Relaxed crystal structures

SmCuO3 (R-3c), relaxed in r2SCAN+U:
{"group": "R-3c", "cell": {"a": 5.463, "c": 12.732}, "sites": [["Sm", "6a", 0, 0, 0.25], ["Cu", "6b", 0, 0, 0], ["O", "18e", 0.4237, 0, 0.25]]}

TbCuO3 (Pnma), relaxed in r2SCAN+U:
{"group": "Pnma", "cell": {"a": 5.543, "b": 7.484, "c": 5.222}, "sites": [["Tb", "4c", 0.0722, 0.25, 0.4813], ["Cu", "4a", 0, 0, 0], ["O", "4c", 0.4721, 0.25, 0.5985], ["O", "8d", 0.1994, 0.5505, 0.6952]]}

DyCuO3 (Pnma), relaxed in r2SCAN+U:
{"group": "Pnma", "cell": {"a": 5.541, "b": 7.454, "c": 5.197}, "sites": [["Dy", "4c", 0.0746, 0.25, 0.4802], ["Cu", "4a", 0, 0, 0], ["O", "4c", 0.4695, 0.25, 0.6026], ["O", "8d", 0.198, 0.5521, 0.6932]]}

HoCuO3 (Pnma), relaxed in r2SCAN+U:
{"group": "Pnma", "cell": {"a": 5.537, "b": 7.426, "c": 5.174}, "sites": [["Ho", "4c", 0.0765, 0.25, 0.4793], ["Cu", "4a", 0, 0, 0], ["O", "4c", 0.4672, 0.25, 0.6063], ["O", "8d", 0.1968, 0.5535, 0.6916]]}

HoCuO3 (Pbcm), relaxed in r2SCAN+U:
{"group": "Pbcm", "cell": {"a": 3.725, "b": 12.112, "c": 5.26}, "sites": [["Ho", "4d", 0.2442, 0.082, 0.25], ["Cu", "4d", 0.4183, 0.8266, 0.25], ["O", "4c", 0.3362, 0.25, 0], ["O", "8e", 0.245, 0.5808, 0.5101]]}

HoCuO3 (P63cm), relaxed in r2SCAN+U:
{"group": "P6_3cm", "cell": {"a": 6.176, "c": 10.937}, "sites": [["Ho", "2a", 0, 0, 0.274], ["Ho", "4b", "1/3", "2/3", 0.2345], ["Cu", "6c", 0.3332, 0, 0.0009], ["O", "6c", 0.3123, 0, 0.1653], ["O", "6c", 0.6465, 0, 0.3362], ["O", "2a", 0, 0, 0.483], ["O", "4b", "1/3", "2/3", 0.016]]}

HoCuO3 (Pnma), relaxed in r2SCAN+U:
{"group": "Pnma", "cell": {"a": 6.264, "b": 10.994, "c": 7.004}, "sites": [["Ho", "8d", 0.2486, 0.0322, 0.1216], ["Cu", "4c", 0.422, 0.25, 0.8641], ["Cu", "4c", 0.4119, 0.25, 0.3954], ["O", "4c", 0.3115, 0.25, 0.1372], ["O", "4c", 0.5474, 0.25, 0.6305], ["O", "8d", 0.065, 0.5826, 0.3631], ["O", "8d", 0.0995, 0.5868, 0.8955]]}

HoCuO3 (Cmc21), no spin, relaxed in r2SCAN+U:
{"group": "Cmc2_1", "cell": {"a": 10.745, "b": 6.225, "c": 10.941}, "sites": [["Ho", "4a", 0, 0.0036, 0], ["Ho", "8b", 0.167, 0.4922, 0.4611], ["Cu", "4a", 0, 0.3522, 0.2307], ["Cu", "8b", 0.1667, 0.1486, 0.726], ["O", "4a", 0, 0.0594, 0.7062], ["O", "4a", 0, 0.3085, 0.3946], ["O", "4a", 0, 0.3563, 0.0646], ["O", "8b", 0.1546, 0.1636, 0.8913], ["O", "8b", 0.1672, 0.445, 0.2447], ["O", "8b", 0.1789, 0.1689, 0.5611]]}
